Relaxed surfaces of NbTiN2 (R-3m)

Miller indices refer to the conventional cell with roughly a = 3.0 Å, c = 14.9 Å. A slab's termination, or an adsorbate's site, needn't be the most stable one. Unless it was free, the lattice is the bulk crystal's, which may come from another functional.

A (10-14) slab (14 N, 7 Nb and 7 Ti atoms), relaxed in PBEsol with the first 12 atoms held:
28
Lattice="3.0231 0 0 0 6.1007 0 0 0 27.7497" pbc="T T F"
N 0 0.09 11.684
Ti 1.512 1.552 11.728
Nb 1.512 4.603 11.728
N 0 3.015 11.771
N 1.512 1.588 13.831
Nb 0 0 13.875
Ti 0 3.05 13.875
N 1.512 4.513 13.918
Nb 1.512 1.498 16.022
N 0 3.086 15.978
Ti 1.512 4.548 16.022
N 0 6.011 16.066
N 0 3.174 7.262
N 0 0.043 7.394
Nb 1.512 1.622 7.579
Ti 1.512 4.637 7.557
Nb 0 3.079 9.544
N 1.512 4.675 9.531
Ti 0 0.051 9.59
N 1.512 1.5 9.638
N 1.512 4.601 18.112
N 1.512 1.426 18.219
Nb 0 3.022 18.205
Ti 0 6.05 18.16
Ti 1.512 1.463 20.193
Nb 1.512 4.479 20.171
N 0 6.058 20.355
N 0 2.926 20.487

A (10-17) slab (28 N, 14 Nb and 14 Ti atoms), relaxed in PBEsol with the first 18 atoms held:
56
Lattice="6.0461 0 0 -1.5115 7.8962 0 0 0 26.3922" pbc="T T F"
Nb 0 5.871 11.537
Nb 3.023 5.871 11.537
N 1.512 4.355 12.011
N 4.535 4.355 12.011
Ti 0 2.935 12.367
Ti 3.023 2.935 12.367
N 1.512 1.516 12.723
N 4.535 1.516 12.723
Nb 0 0 13.196
Nb 3.023 0 13.196
N 0 6.38 13.67
N 3.023 6.38 13.67
Ti 1.512 4.961 14.026
Ti 4.535 4.961 14.026
N 0 3.541 14.381
N 3.023 3.541 14.381
Nb 1.512 2.025 14.855
Nb 4.535 2.025 14.855
Ti -0.001 4.332 7.597
N 1.465 3.153 7.764
N 4.585 3.15 7.783
Nb 3.014 1.871 8.383
Nb 0.01 1.695 8.462
N 1.534 0.263 8.593
N 4.514 0.279 8.57
Ti 1.55 6.896 9.174
Ti 4.501 6.867 9.191
N 0.001 5.347 9.27
N 3.01 5.427 9.304
Nb 1.62 3.915 9.864
Nb 4.41 3.938 9.882
N 3.027 2.336 10.391
N -0.006 2.401 10.358
Ti 1.506 0.922 10.738
Ti 4.546 0.935 10.724
N 1.517 7.399 11.07
N 4.531 7.395 11.088
N -0.006 0.497 15.322
N 3.026 0.501 15.304
Ti 0.006 6.974 15.654
Ti 3.012 6.961 15.668
N 1.517 5.495 16.035
N 4.53 5.56 16.002
Nb -0.108 3.981 16.529
Nb 3.147 3.959 16.51
N 1.51 2.549 17.122
N 4.548 2.469 17.088
Ti -0.038 1.001 17.218
Ti 3.057 1.029 17.201
N -0.023 7.634 17.8
N 3.044 7.617 17.823
Nb 1.501 6.202 17.93
Nb 4.543 6.025 18.009
N 0.046 4.743 18.629
N 2.973 4.746 18.609
Ti 1.512 3.564 18.795
